Relaxed structures: Ru(0001) on ZnO(10−10) (wurtzite structure)

The metal film is strained to fit the substrate, and the learned potential PET-MAD placed it. DFT then relaxed the substrate's upper half and the film's two nearest planes, with the rest of the film rigid.

The substrate's slab alone (36 O and 36 Zn atoms), relaxed in r2SCAN+rVV10:
72
Lattice="-9.6755 0 0 -3.2252 -10.391 0 0 0 26.1102" pbc="T T F"
O -9.675 -8.405 5.5
O -6.45 -8.405 5.5
O -3.225 -8.405 5.5
O -9.675 -3.21 5.5
O -6.45 -3.21 5.5
O -3.225 -3.21 5.5
Zn -9.678 -10.225 5.771
Zn -6.453 -10.225 5.771
Zn -3.228 -10.225 5.771
Zn -9.678 -5.029 5.771
Zn -6.453 -5.029 5.771
Zn -3.228 -5.029 5.771
Zn -11.287 -7.808 6.318
Zn -8.062 -7.808 6.318
Zn -4.837 -7.808 6.318
Zn -8.062 -2.612 6.318
Zn -4.837 -2.612 6.318
Zn -1.612 -2.612 6.318
O -11.291 -5.841 6.381
O -8.066 -5.841 6.381
O -4.84 -5.841 6.381
O -8.066 -0.645 6.381
O -4.84 -0.645 6.381
O -1.615 -0.645 6.381
Zn -11.288 -10.389 8.28
Zn -8.063 -10.389 8.28
Zn -4.838 -10.389 8.28
O -11.288 -8.418 8.28
O -8.063 -8.418 8.28
O -4.838 -8.418 8.28
Zn -8.063 -5.194 8.28
Zn -4.838 -5.194 8.28
Zn -1.613 -5.194 8.28
O -8.063 -3.222 8.28
O -4.838 -3.222 8.28
O -1.613 -3.222 8.28
Zn -9.677 -7.773 9.129
Zn -6.452 -7.773 9.129
Zn -3.226 -7.773 9.129
Zn -9.677 -2.578 9.129
Zn -6.451 -2.578 9.129
Zn -3.226 -2.578 9.129
O -9.676 -5.808 9.18
O -6.451 -5.808 9.18
O -3.226 -5.808 9.18
O -9.676 -0.613 9.18
O -6.451 -0.613 9.18
O -3.226 -0.613 9.18
O -9.675 -8.404 11.044
O -6.45 -8.404 11.044
O -3.225 -8.404 11.044
O -9.675 -3.209 11.044
O -6.45 -3.209 11.044
O -3.225 -3.209 11.044
Zn -9.676 -10.371 11.136
Zn -6.451 -10.371 11.136
Zn -3.226 -10.371 11.136
Zn -9.676 -5.175 11.136
Zn -6.451 -5.175 11.136
Zn -3.226 -5.175 11.136
Zn -11.288 -7.594 11.658
Zn -8.063 -7.594 11.658
Zn -4.838 -7.594 11.658
Zn -8.063 -2.398 11.658
Zn -4.838 -2.398 11.658
Zn -1.613 -2.398 11.658
O -11.289 -5.774 11.955
O -8.064 -5.774 11.955
O -4.838 -5.774 11.955
O -8.064 -0.579 11.955
O -4.839 -0.579 11.955
O -1.613 -0.579 11.955

The strained film alone (64 Ru atoms), relaxed in r2SCAN+rVV10:
64
Lattice="-9.6755 0 0 -3.2252 -10.391 0 0 0 26.1102" pbc="T T F"
Ru -12.605 -9.984 14.35
Ru -9.985 -9.334 14.35
Ru -7.364 -8.685 14.35
Ru -4.744 -8.035 14.35
Ru -11.799 -7.386 14.35
Ru -9.179 -6.736 14.35
Ru -6.558 -6.087 14.35
Ru -3.938 -5.438 14.35
Ru -10.993 -4.788 14.35
Ru -8.372 -4.139 14.35
Ru -5.752 -3.489 14.35
Ru -3.131 -2.84 14.35
Ru -10.186 -2.19 14.35
Ru -7.566 -1.541 14.35
Ru -4.946 -0.891 14.35
Ru -2.325 -0.242 14.35
Ru -7.042 -10.207 16.405
Ru -4.422 -9.557 16.405
Ru -11.477 -8.908 16.405
Ru -8.856 -8.258 16.405
Ru -6.236 -7.609 16.405
Ru -3.615 -6.959 16.405
Ru -10.67 -6.31 16.405
Ru -8.05 -5.66 16.405
Ru -5.43 -5.011 16.405
Ru -2.809 -4.362 16.405
Ru -9.864 -3.712 16.405
Ru -7.244 -3.063 16.405
Ru -4.623 -2.413 16.405
Ru -2.003 -1.764 16.405
Ru -9.058 -1.115 16.405
Ru -6.437 -0.465 16.405
Ru -12.606 -9.986 18.53
Ru -9.986 -9.337 18.53
Ru -7.365 -8.688 18.53
Ru -4.745 -8.038 18.53
Ru -11.8 -7.389 18.53
Ru -9.179 -6.739 18.53
Ru -6.559 -6.09 18.53
Ru -3.938 -5.44 18.53
Ru -10.993 -4.791 18.53
Ru -8.373 -4.142 18.53
Ru -5.752 -3.492 18.53
Ru -3.132 -2.843 18.53
Ru -10.187 -2.193 18.53
Ru -7.567 -1.544 18.53
Ru -4.946 -0.894 18.53
Ru -2.326 -0.245 18.53
Ru -7.029 -10.203 20.658
Ru -4.409 -9.553 20.658
Ru -11.464 -8.904 20.658
Ru -8.843 -8.255 20.658
Ru -6.223 -7.605 20.658
Ru -3.602 -6.956 20.658
Ru -10.657 -6.306 20.658
Ru -8.037 -5.657 20.658
Ru -5.416 -5.007 20.658
Ru -2.796 -4.358 20.658
Ru -9.851 -3.709 20.658
Ru -7.231 -3.059 20.658
Ru -4.61 -2.41 20.658
Ru -1.99 -1.76 20.658
Ru -9.045 -1.111 20.658
Ru -6.424 -0.461 20.658
